Relaxed structures: F-43m BeTe(111)B on P21/m PbTi3O7(001)

4 cells of BeTe(111)B on 2 of PbTi3O7(001), with [10-1] along [1-10]; the film is strained by −4.6% and −4.8% in the plane and +2.0% along its normal. The learned potential PET-MAD placed the film on the substrate, for up to three pairs of terminations. DFT then relaxed up to 6 Å on each side of the interface, with the rest of the substrate held and the rest of the film rigid, and the same atoms of each slab alone.

The interface (28 Be, 56 O, 8 Pb, 28 Te and 24 Ti atoms), relaxed in r2SCAN+rVV10:
144
Lattice="3.8079 6.5848 0 -3.8079 6.5848 0 0 0 56" pbc="T T F"
O -0.954 7.757 6.675
O 2.854 7.757 6.675
Pb 0.947 2.668 6.928
Pb 0.947 9.253 6.928
O -0.954 4.562 7.835
O -0.954 11.147 7.835
Ti -0.957 6.394 7.881
Ti 2.851 6.394 7.881
O -2.86 6.572 8.172
O 0.948 6.572 8.172
O 0.948 2.515 9.239
O 0.948 9.1 9.239
O -0.955 7.141 9.698
O 2.852 7.141 9.698
Ti -2.859 7.363 9.965
Ti 0.949 7.363 9.965
Pb -0.955 3.824 10.086
Pb -0.955 10.409 10.086
O -2.86 5.472 10.688
O 0.949 5.472 10.688
O -2.859 7.718 11.859
O 0.949 7.718 11.859
Ti -2.856 5.727 12.48
Ti 0.952 5.727 12.48
O 0.952 3.81 12.769
O 0.952 10.395 12.769
O -0.952 5.806 12.884
O 2.856 5.806 12.884
Ti 0.952 2.176 13.449
Ti 0.952 8.76 13.449
O -0.952 1.917 13.91
O -0.952 8.502 13.91
O -2.856 6.678 14.359
O 0.952 6.678 14.359
Ti -0.952 6.419 14.82
Ti 2.856 6.419 14.82
O 0.952 2.789 15.385
O 0.952 9.374 15.385
O -0.952 4.785 15.5
O -0.952 11.37 15.5
Ti -0.952 2.868 15.789
Ti -0.952 9.453 15.789
O -0.952 7.479 16.413
O 2.856 7.479 16.413
O -0.952 3.151 17.587
O -0.952 9.736 17.587
Pb 0.952 4.875 17.837
Pb 0.952 11.46 17.837
Ti -0.952 7.86 18.368
Ti 2.856 7.86 18.368
O -2.856 8.067 18.655
O 0.952 8.067 18.655
O -0.952 6.071 18.857
O 2.856 6.071 18.857
O 0.952 4.048 20.025
O 0.952 10.633 20.025
O -0.952 2.053 20.227
O -0.952 8.638 20.227
Ti 0.952 2.26 20.514
Ti 0.952 8.844 20.514
Pb -0.952 5.244 21.045
Pb 2.856 5.244 21.045
O -2.856 6.969 21.295
O 0.952 6.968 21.295
O 0.951 2.638 22.494
O 0.951 9.235 22.458
Ti -2.857 7.232 23.087
Ti 0.95 7.228 23.098
O -2.857 5.318 23.338
O 0.95 5.327 23.431
O -0.964 7.308 23.503
O 2.866 7.308 23.503
Ti 0.951 10.283 24.04
Ti 0.951 3.686 24.074
O -0.949 3.501 24.53
O -0.958 10.086 24.529
O 0.951 8.166 24.866
O -2.857 8.14 25.022
Ti -0.956 7.854 25.442
Ti 2.857 7.855 25.442
O 0.95 11.022 25.977
O 0.95 4.127 26.118
O -0.842 6.236 26.161
O 2.742 6.237 26.161
Ti -0.956 4.383 26.368
Ti -0.942 10.97 26.366
O -0.485 9.006 26.854
O 2.386 9.007 26.855
Be 0.95 8.767 27.388
Te -2.86 7.789 29.08
Te -0.953 4.524 29.232
Te -0.957 11.108 29.231
Te 0.949 7.732 29.483
Be 0.949 3.32 30.105
Be -1.073 6.728 30.174
Be 2.969 6.728 30.174
Be 0.948 9.993 30.194
Te 0.948 3.407 32.568
Te -0.969 6.694 32.611
Te 2.864 6.694 32.611
Te 0.948 10.007 32.614
Be -0.956 2.31 33.486
Be -2.86 5.603 33.486
Be 0.948 5.603 33.486
Be -0.956 8.895 33.486
Te -0.957 2.309 35.923
Te -2.861 5.602 35.923
Te 0.947 5.602 35.923
Te -0.957 8.894 35.923
Be -0.956 4.505 36.811
Be -2.86 7.798 36.811
Be 0.948 7.798 36.811
Be -0.956 11.09 36.811
Te -0.957 4.504 39.248
Te -2.861 7.797 39.248
Te 0.947 7.797 39.248
Te -0.957 11.089 39.248
Be 0.948 3.408 40.136
Be -0.956 6.7 40.136
Be 2.851 6.7 40.136
Be 0.948 9.992 40.136
Te 0.947 3.407 42.573
Te -0.957 6.699 42.573
Te 2.851 6.699 42.573
Te 0.947 9.992 42.573
Be -0.956 2.31 43.46
Be -2.86 5.603 43.46
Be 0.948 5.603 43.46
Be -0.956 8.895 43.46
Te -0.957 2.306 45.901
Te -2.849 5.605 45.874
Te 0.935 5.604 45.875
Te -0.957 8.876 45.874
Be -0.957 11.086 46.696
Be -0.958 4.503 46.817
Be -2.86 7.793 46.816
Be 0.945 7.793 46.816
Te -0.959 11.086 49.175
Be 0.839 3.343 49.321
Te -0.962 4.689 49.267
Be 2.851 6.821 49.319
Te -2.692 7.696 49.266
Te 0.776 7.692 49.267
Be 1.047 9.924 49.322

The strained slab of F-43m BeTe(111)B alone (28 Be and 28 Te atoms), relaxed in r2SCAN+rVV10:
56
Lattice="3.8079 6.5848 0 -3.8079 6.5848 0 0 0 33.6" pbc="T T F"
Te -0.969 4.526 6.675
Te -2.929 7.785 6.733
Te 0.993 7.785 6.734
Te -0.968 11.179 6.733
Be -0.968 8.916 7.311
Be 0.843 3.484 7.749
Be -0.968 6.613 7.749
Be 1.029 10.068 7.749
Be 2.841 6.723 7.915
Te 0.936 3.432 10.199
Te -0.964 6.716 10.2
Te 0.944 10.016 10.199
Te 2.844 6.721 10.267
Be -0.964 2.333 11.106
Be -2.868 5.625 11.106
Be 0.94 5.625 11.106
Be -0.964 8.918 11.106
Te -0.964 2.332 13.543
Te -2.868 5.624 13.543
Te 0.94 5.624 13.543
Te -0.964 8.917 13.543
Be -0.964 4.528 14.43
Be -2.868 7.82 14.43
Be 0.94 7.82 14.43
Be -0.964 11.113 14.43
Te -0.964 4.527 16.867
Te -2.868 7.819 16.867
Te 0.94 7.819 16.867
Te -0.964 11.112 16.867
Be 0.94 3.43 17.755
Be -0.964 6.723 17.755
Be 2.844 6.723 17.755
Be 0.94 10.015 17.755
Te 0.94 3.429 20.192
Te -0.964 6.722 20.192
Te 2.844 6.722 20.192
Te 0.94 10.014 20.192
Be -0.964 2.333 21.08
Be -2.868 5.625 21.08
Be 0.94 5.625 21.08
Be -0.964 8.918 21.08
Te -0.964 2.328 23.521
Te -2.856 5.628 23.494
Te 0.928 5.627 23.494
Te -0.964 8.899 23.494
Be -0.964 11.108 24.315
Be -0.965 4.525 24.436
Be -2.867 7.815 24.435
Be 0.938 7.815 24.436
Te -0.967 11.109 26.794
Be 0.832 3.365 26.94
Te -0.969 4.712 26.886
Be 2.844 6.844 26.938
Te -2.699 7.719 26.885
Te 0.769 7.714 26.886
Be 1.04 9.946 26.942

The interface (28 Be, 56 O, 8 Pb, 28 Te and 24 Ti atoms), relaxed in r2SCAN+rVV10:
144
Lattice="3.8079 6.5848 0 -3.8079 6.5848 0 0 0 57.6" pbc="T T F"
O -2.853 7.474 7.069
O 0.955 7.474 7.069
O 0.955 3.872 7.548
O 0.955 10.457 7.548
Ti -2.852 5.826 7.796
Ti 0.956 5.826 7.796
O -0.95 5.766 8.088
O 2.858 5.766 8.088
Ti 0.956 2.302 8.346
Ti 0.956 8.887 8.346
O -0.95 1.983 8.928
O -0.95 8.568 8.928
O -2.853 6.561 9.555
O 0.954 6.561 9.555
Ti -0.949 6.417 9.964
Ti 2.859 6.417 9.964
O 0.954 2.863 10.345
O 0.954 9.448 10.345
O -0.948 4.82 10.678
O -0.948 11.405 10.678
Ti -0.954 2.895 10.811
Ti -0.954 9.48 10.811
O -0.953 7.525 11.475
O 2.855 7.525 11.475
O -0.952 3.151 12.635
O -0.952 9.736 12.635
Pb 0.952 4.875 12.885
Pb 0.952 11.46 12.885
Ti -0.952 7.86 13.416
Ti 2.856 7.86 13.416
O -2.856 8.067 13.704
O 0.952 8.067 13.704
O -0.952 6.071 13.905
O 2.856 6.071 13.905
O 0.952 4.048 15.073
O 0.952 10.633 15.073
O -0.952 2.053 15.275
O -0.952 8.638 15.275
Ti 0.952 2.26 15.562
Ti 0.952 8.844 15.562
Pb -0.952 5.244 16.093
Pb 2.856 5.244 16.093
O -2.856 6.969 16.343
O 0.952 6.968 16.343
O 0.952 2.64 17.517
O 0.952 9.225 17.517
Ti -2.856 7.252 18.141
Ti 0.952 7.252 18.141
O -2.856 5.335 18.43
O 0.952 5.335 18.43
O -0.952 7.33 18.545
O 2.856 7.33 18.545
Ti 0.952 3.701 19.11
Ti 0.952 10.285 19.11
O -0.952 3.442 19.571
O -0.952 10.027 19.571
O -2.856 8.203 20.02
O 0.952 8.203 20.02
Ti -0.952 7.944 20.481
Ti 2.856 7.944 20.481
O 0.952 4.314 21.046
O 0.952 10.899 21.046
O -0.952 6.31 21.161
O 2.856 6.31 21.161
Ti -0.952 4.393 21.45
Ti -0.952 10.977 21.45
O -0.955 2.41 22.091
O -0.95 8.991 22.064
O -0.949 4.682 23.228
O -0.956 11.204 23.253
Pb 0.943 6.344 23.64
Pb -2.85 6.336 23.662
Ti -0.957 2.784 23.991
Ti -0.952 9.26 23.992
O 0.967 2.959 24.324
O 0.933 9.548 24.329
O -0.953 7.536 24.418
O 2.854 7.652 24.681
O -0.952 3.822 25.633
O 1.169 5.594 25.94
O -3.078 5.593 25.962
O -0.956 9.909 26.048
Ti 0.928 3.82 26.055
Ti 0.969 10.401 26.074
Pb 2.842 6.856 26.86
O 0.467 2.941 27.62
O 1.454 9.542 27.626
Pb -1.02 8.272 28.084
Be -0.944 3.084 28.248
Te -2.829 6.683 30.34
Te 0.929 6.684 30.32
Te -0.945 9.97 30.534
Te -0.944 3.363 30.625
Be 2.85 5.659 31.273
Be 0.975 2.233 31.426
Be -0.944 5.622 31.354
Be 0.943 8.812 31.415
Te 2.861 5.566 33.748
Te 0.96 2.262 33.836
Te -0.946 5.57 33.796
Te 0.954 8.846 33.83
Be 0.957 4.465 34.687
Be -0.947 7.757 34.687
Be 2.861 7.757 34.687
Be 0.957 11.05 34.687
Te 0.957 4.464 37.124
Te -0.947 7.756 37.124
Te 2.861 7.756 37.124
Te 0.957 11.049 37.124
Be -0.947 3.367 38.011
Be -2.851 6.66 38.011
Be 0.957 6.66 38.011
Be -0.947 9.952 38.011
Te -0.947 3.366 40.449
Te -2.851 6.659 40.449
Te 0.957 6.659 40.449
Te -0.947 9.951 40.449
Be 0.957 2.27 41.336
Be -0.947 5.562 41.336
Be 2.861 5.562 41.336
Be 0.957 8.854 41.336
Te 0.957 2.269 43.773
Te -0.947 5.561 43.773
Te 2.861 5.561 43.773
Te 0.957 8.854 43.773
Be 0.957 4.465 44.661
Be -0.947 7.757 44.661
Be 2.861 7.757 44.661
Be 0.957 11.05 44.661
Te 0.957 4.46 47.102
Te -0.935 7.76 47.075
Te 2.849 7.759 47.075
Te 0.957 11.031 47.075
Be -2.851 6.655 47.896
Be -0.949 3.362 48.017
Be 0.955 6.657 48.018
Be -0.946 9.947 48.016
Te -2.854 6.656 50.376
Be 0.956 2.391 50.519
Te -1.118 3.261 50.467
Be -0.847 5.493 50.523
Be 2.753 5.497 50.521
Te 0.952 6.843 50.468
Te -0.778 9.85 50.466

The interface (28 Be, 56 O, 8 Pb, 28 Te and 24 Ti atoms), relaxed in r2SCAN+rVV10:
144
Lattice="3.8079 6.5848 0 -3.8079 6.5848 0 0 0 60.48" pbc="T T F"
O -0.954 7.757 7.532
O 2.854 7.757 7.532
Pb 0.947 2.668 7.785
Pb 0.947 9.253 7.785
O -0.954 4.562 8.691
Ti -0.957 6.394 8.738
Ti 2.851 6.394 8.738
O -0.954 11.147 8.691
O -2.86 6.572 9.029
O 0.948 6.572 9.029
O 0.948 2.515 10.096
O 0.948 9.1 10.096
O -0.955 7.141 10.555
O 2.852 7.141 10.555
Ti -2.859 7.363 10.821
Ti 0.949 7.363 10.821
Pb -0.955 3.824 10.942
Pb -0.955 10.409 10.942
O -2.86 5.472 11.544
O 0.949 5.472 11.544
O -2.859 7.718 12.716
O 0.949 7.718 12.716
Ti -2.856 5.727 13.337
Ti 0.952 5.727 13.337
O 0.952 3.81 13.625
O 0.952 10.395 13.625
O -0.952 5.806 13.741
O 2.856 5.806 13.741
Ti 0.952 2.176 14.306
Ti 0.952 8.76 14.306
O -0.952 1.917 14.767
O -0.952 8.502 14.767
O -2.856 6.678 15.215
O 0.952 6.678 15.215
Ti -0.952 6.419 15.677
Ti 2.856 6.419 15.677
O 0.952 2.789 16.241
O 0.952 9.374 16.241
O -0.952 4.785 16.357
O -0.952 11.37 16.357
Ti -0.952 2.868 16.645
Ti -0.952 9.453 16.645
O -0.952 7.479 17.269
O 2.856 7.479 17.269
O -0.952 3.151 18.443
O -0.952 9.736 18.443
Pb 0.952 4.875 18.694
Pb 0.952 11.46 18.694
Ti -0.952 7.86 19.225
Ti 2.856 7.86 19.225
O -2.856 8.067 19.512
O 0.952 8.067 19.512
O -0.952 6.071 19.713
O 2.856 6.071 19.713
O 0.952 4.048 20.882
O 0.952 10.633 20.882
O -0.952 2.053 21.083
O -0.952 8.638 21.083
Ti 0.952 2.26 21.37
Ti 0.952 8.844 21.37
Pb -0.952 5.244 21.901
Pb 2.856 5.244 21.901
O -2.856 6.969 22.152
O 0.952 6.968 22.152
O 0.942 2.654 23.334
O 0.962 9.241 23.326
Ti 0.944 7.237 23.949
Ti -2.844 7.243 23.951
O -2.829 5.329 24.256
O 0.927 5.328 24.271
O -0.951 7.332 24.338
O 2.859 7.321 24.31
Ti 0.956 3.688 24.919
Ti 0.947 10.279 24.909
O -0.953 10.114 25.343
O -0.953 3.486 25.435
O -2.845 8.169 25.814
O 0.949 8.168 25.786
Ti 2.848 7.822 26.259
Ti -0.938 7.863 26.324
O 0.946 4.208 26.932
O 2.881 6.208 26.868
O 0.97 10.834 26.906
O -0.93 6.18 26.977
Ti -0.991 4.358 27.2
Ti -0.981 10.823 27.235
O -0.864 9.044 27.707
O -1.001 2.271 27.892
Be -0.557 1.436 29.056
Te 2.678 5.596 29.879
Te -1.088 5.087 30.145
Te -2.537 8.745 30.301
Be 0.935 4.33 31.179
Be 0.66 11.398 31.235
Be -1.331 7.17 31.337
Te 2.726 7.647 33.405
Te 0.844 4.349 33.576
Te -1.019 7.553 33.634
Te 0.797 10.92 33.555
Be -1.066 3.183 34.406
Be -3.062 6.575 34.441
Be -1.095 9.797 34.432
Be 0.954 6.543 34.473
Te -1.068 3.229 36.871
Te -2.972 6.521 36.871
Te 0.836 6.521 36.871
Te -1.068 9.814 36.871
Be 0.837 2.132 37.758
Be -1.067 5.425 37.758
Be 2.741 5.425 37.758
Be 0.837 8.717 37.758
Te 0.836 2.131 40.196
Te -1.068 5.424 40.196
Te 2.74 5.424 40.196
Te 0.836 8.716 40.196
Be 0.837 4.327 41.083
Be -1.067 7.62 41.083
Be 2.741 7.62 41.083
Be 0.837 10.912 41.083
Te 0.836 4.326 43.52
Te -1.068 7.619 43.52
Te 2.74 7.619 43.52
Te 0.836 10.911 43.52
Be -1.067 3.23 44.408
Be -2.971 6.522 44.408
Be 0.837 6.522 44.408
Be -1.067 9.815 44.408
Te -1.068 3.229 46.845
Te -2.972 6.521 46.845
Te 0.836 6.521 46.845
Te -1.068 9.814 46.845
Be -1.068 5.424 47.665
Be 2.741 5.425 47.661
Be 0.836 8.718 47.663
Be 0.835 2.132 47.881
Te -1.039 5.432 50.049
Te 2.714 5.432 50.046
Te 0.837 8.675 50.047
Be 0.838 10.905 50.422
Te 0.837 2.124 50.793
Be 0.839 4.583 51.27
Be -0.835 7.479 51.277
Be 2.513 7.48 51.269
Te 0.842 6.513 52.937

The strained slab of F-43m BeTe(111)B alone (28 Be and 28 Te atoms), relaxed in r2SCAN+rVV10:
56
Lattice="3.8079 6.5848 0 -3.8079 6.5848 0 0 0 36" pbc="T T F"
Te 0.841 2.232 6.574
Te -1.02 5.447 6.575
Te 2.701 5.448 6.575
Be 0.841 4.377 7.646
Be -1.479 7.429 7.705
Be 3.161 7.429 7.705
Be 0.84 11.44 7.704
Te 0.842 4.376 10.055
Te -1.046 7.678 10.051
Te 2.73 7.678 10.051
Te 0.842 10.942 10.051
Be -1.042 3.292 10.943
Be 0.842 6.55 10.943
Be -2.966 6.572 10.944
Be -1.082 9.876 10.943
Te -1.061 3.278 13.368
Te -2.965 6.57 13.368
Te 0.843 6.57 13.368
Te -1.061 9.863 13.368
Be 0.844 2.181 14.256
Be -1.06 5.474 14.256
Be 2.748 5.474 14.256
Be 0.844 8.766 14.256
Te 0.843 2.18 16.693
Te -1.061 5.473 16.693
Te 2.747 5.473 16.693
Te 0.843 8.765 16.693
Be 0.844 4.376 17.581
Be -1.06 7.669 17.581
Be 2.748 7.669 17.581
Be 0.844 10.961 17.581
Te 0.843 4.375 20.018
Te -1.061 7.668 20.018
Te 2.747 7.668 20.018
Te 0.843 10.96 20.018
Be -1.06 3.279 20.905
Be -2.964 6.571 20.905
Be 0.844 6.571 20.905
Be -1.06 9.864 20.905
Te -1.061 3.278 23.343
Te -2.965 6.57 23.343
Te 0.843 6.57 23.343
Te -1.061 9.863 23.343
Be -1.061 5.473 24.162
Be 2.748 5.474 24.158
Be 0.843 8.767 24.161
Be 0.842 2.181 24.379
Te -1.032 5.481 26.547
Te 2.721 5.481 26.543
Te 0.844 8.724 26.544
Be 0.845 10.954 26.919
Te 0.844 2.173 27.291
Be 0.846 4.632 27.767
Be -0.828 7.528 27.775
Be 2.52 7.529 27.766
Te 0.849 6.562 29.435
